Relaxed structures from a DFT study of the midpoint of the slip by 1/3[1-100] on (0001) in Ru (P63/mmc)

They can include metastable forms and reference structures, such as a clean host or a free molecule. Learned potentials proposed many of the starting structures, and made any amorphous part.

The alloy (Ru72), relaxed in r2SCAN with the slip held at 50% of its length:
72
Lattice="8.1072 -4.6807 0 0 9.3614 0 -0.6756 -0.3901 12.9098" pbc="T T T"
Ru 4.729 -1.95 1.252
Ru 7.432 -1.95 1.252
Ru 0.676 0.39 1.252
Ru 3.378 0.39 1.252
Ru 6.08 0.39 1.252
Ru 2.027 2.73 1.252
Ru 4.729 2.73 1.252
Ru 7.432 2.73 1.252
Ru 0.676 5.071 1.252
Ru 3.378 5.071 1.252
Ru 6.08 5.071 1.252
Ru 2.027 7.411 1.252
Ru 7.432 -3.511 3.35
Ru 3.378 -1.17 3.35
Ru 6.08 -1.17 3.35
Ru 2.027 1.17 3.35
Ru 4.729 1.17 3.35
Ru 7.432 1.17 3.35
Ru 0.676 3.511 3.35
Ru 3.378 3.511 3.35
Ru 6.08 3.511 3.35
Ru 2.027 5.851 3.35
Ru 4.729 5.851 3.35
Ru 0.676 8.191 3.35
Ru 4.729 -1.95 5.472
Ru 7.432 -1.95 5.472
Ru 0.676 0.39 5.472
Ru 3.378 0.39 5.472
Ru 6.08 0.39 5.472
Ru 2.027 2.73 5.472
Ru 4.729 2.73 5.472
Ru 7.432 2.73 5.472
Ru 0.676 5.071 5.472
Ru 3.378 5.071 5.472
Ru 6.08 5.071 5.472
Ru 2.027 7.411 5.472
Ru 7.432 -3.511 7.635
Ru 3.378 -1.17 7.635
Ru 6.08 -1.17 7.635
Ru 2.027 1.17 7.635
Ru 4.729 1.17 7.635
Ru 7.432 1.17 7.635
Ru 0.676 3.511 7.635
Ru 3.378 3.511 7.635
Ru 6.08 3.511 7.635
Ru 2.027 5.851 7.635
Ru 4.729 5.851 7.635
Ru 0.676 8.191 7.635
Ru 4.729 -1.95 9.757
Ru 7.432 -1.95 9.757
Ru 0.676 0.39 9.757
Ru 3.378 0.39 9.757
Ru 6.08 0.39 9.757
Ru 2.027 2.73 9.757
Ru 4.729 2.73 9.757
Ru 7.432 2.73 9.757
Ru 0.676 5.071 9.757
Ru 3.378 5.071 9.757
Ru 6.08 5.071 9.757
Ru 2.027 7.411 9.757
Ru 7.432 -3.511 11.855
Ru 3.378 -1.17 11.855
Ru 6.08 -1.17 11.855
Ru 2.027 1.17 11.855
Ru 4.729 1.17 11.855
Ru 7.432 1.17 11.855
Ru 0.676 3.511 11.855
Ru 3.378 3.511 11.855
Ru 6.08 3.511 11.855
Ru 2.027 5.851 11.855
Ru 4.729 5.851 11.855
Ru 0.676 8.191 11.855
